Relaxed structures from a DFT study of gaseous MoCl2(PMe3); name: dichloro(trimethylphosphine)molybdenum

They can include metastable forms and fragments. An ion may have rearranged or come apart. Learned potentials proposed many of the starting structures.

The neutral form of MoCl2(PMe3) (3 C, 2 Cl, 9 H, 1 Mo and 1 P atoms, quintet), relaxed in ωB97X-D3(BJ):
16
pbc="F F F"
Mo 0.48 -2.44 0.557
Cl -0.873 -3.138 -1.255
Cl 1.881 -2.254 2.439
C 0.529 0.332 -1.638
P 0.043 -0.12 0.049
C 0.87 1.079 1.125
C -1.721 0.292 0.136
H 0.009 -0.337 -2.339
H 1.612 0.189 -1.757
H 0.272 1.38 -1.856
H 0.565 0.896 2.165
H 1.956 0.921 1.066
H 0.624 2.113 0.837
H -2.267 -0.378 -0.543
H -2.085 0.125 1.16
H -1.896 1.341 -0.147

The cation of MoCl2(PMe3) (3 C, 2 Cl, 9 H, 1 Mo and 1 P atoms, charge +1, quartet), relaxed in ωB97X-D3(BJ):
16
pbc="F F F"
Mo 0.811 -2.336 0.434
Cl -0.486 -3.23 -1.131
Cl 0.332 -2.257 2.6
C 0.448 0.423 -1.743
P 0.168 -0.048 -0.024
C 1.036 1.141 1.019
C -1.594 0.12 0.308
H -0.108 -0.256 -2.406
H 1.519 0.366 -1.985
H 0.099 1.454 -1.903
H 0.846 0.91 2.077
H 2.119 1.097 0.83
H 0.676 2.157 0.796
H -2.158 -0.567 -0.338
H -1.796 -0.129 1.36
H -1.911 1.155 0.108

The anion of MoCl2(PMe3) (3 C, 2 Cl, 9 H, 1 Mo and 1 P atoms, charge -1, sextet), relaxed in ωB97X-D3(BJ):
16
pbc="F F F"
Mo 2.002 1.616 -0.27
Cl 2.562 0.392 1.948
Cl 3.872 3.139 -0.582
C -0.974 0.335 1.34
P 0.01 0.153 -0.19
C 0.423 -1.627 -0.139
C -1.305 0.179 -1.468
H -1.412 1.344 1.371
H -0.28 0.23 2.187
H -1.778 -0.418 1.404
H 1.144 -1.771 0.679
H -0.471 -2.253 0.021
H 0.907 -1.914 -1.085
H -1.737 1.19 -1.517
H -0.859 -0.043 -2.448
H -2.103 -0.552 -1.252
